Relaxed structures from a DFT study of one Ar atom on free-standing graphene with a single C vacancy

They can include metastable forms, forms that only their symmetry keeps from distorting, and reference structures, such as a clean host or a free molecule. Many lattices were held, and may come from another functional. Learned potentials proposed many of the starting structures, and made any amorphous part.

A sheet (1 Ar and 71 C atoms, net moment 2 μB), relaxed in r2SCAN+rVV10:
72
Lattice="14.7365 0 0 -7.3683 12.7622 0 0 0 14" pbc="T T F"
C 4.921 0.021 5.406
C 7.366 0.006 5.402
C 2.467 0.059 5.402
C 0.159 1.286 5.392
C 4.953 1.437 5.408
C 7.393 1.425 5.402
C 9.844 1.41 5.392
C 12.309 1.381 5.381
C 2.537 1.465 5.406
C -1.13 1.989 5.389
C 1.283 2.108 5.402
C 6.174 2.143 5.406
C 8.624 2.131 5.398
C 11.09 2.108 5.389
C 3.737 2.159 5.409
C -1.171 3.46 5.396
C 1.255 3.531 5.404
C 11.082 3.53 5.395
C 3.72 3.572 5.408
C 6.171 3.564 5.405
C 8.624 3.553 5.399
C -2.414 4.208 5.396
C 0.022 4.219 5.401
C 2.478 4.253 5.407
C 4.942 4.277 5.406
C 7.396 4.271 5.402
C 9.854 4.256 5.397
C -2.44 5.648 5.398
C 0.003 5.65 5.402
C 2.462 5.666 5.405
C 4.93 5.691 5.403
C 7.388 5.693 5.399
C 9.84 5.682 5.398
C -3.673 6.388 5.398
C -1.223 6.368 5.4
C 1.225 6.366 5.403
C 3.687 6.378 5.402
C 6.156 6.404 5.399
C 8.612 6.407 5.398
C -3.697 7.826 5.398
C -1.239 7.794 5.401
C 1.213 7.786 5.401
C 3.671 7.79 5.397
C 6.142 7.821 5.393
C 8.598 7.834 5.395
C -2.466 8.52 5.4
C -0.015 8.501 5.401
C 2.437 8.494 5.397
C 4.894 8.497 5.391
C -4.932 8.569 5.396
C 7.37 8.552 5.39
C -2.474 9.941 5.402
C -0.02 9.921 5.401
C 2.426 9.909 5.393
C 4.869 9.903 5.38
C -4.958 10.019 5.396
C 7.35 9.971 5.381
C -1.243 10.641 5.403
C 1.206 10.627 5.397
C 3.649 10.616 5.383
C 6.091 10.617 5.367
C -3.704 10.673 5.401
C -6.212 10.79 5.389
C 1.213 12.048 5.397
C 3.642 12.029 5.38
C 6.005 11.976 5.35
C -3.683 12.084 5.404
C -1.231 12.062 5.404
C -6.176 12.258 5.392
C 4.872 12.73 5.367
C 2.437 12.754 5.39
Ar 6.902 12.461 8.65
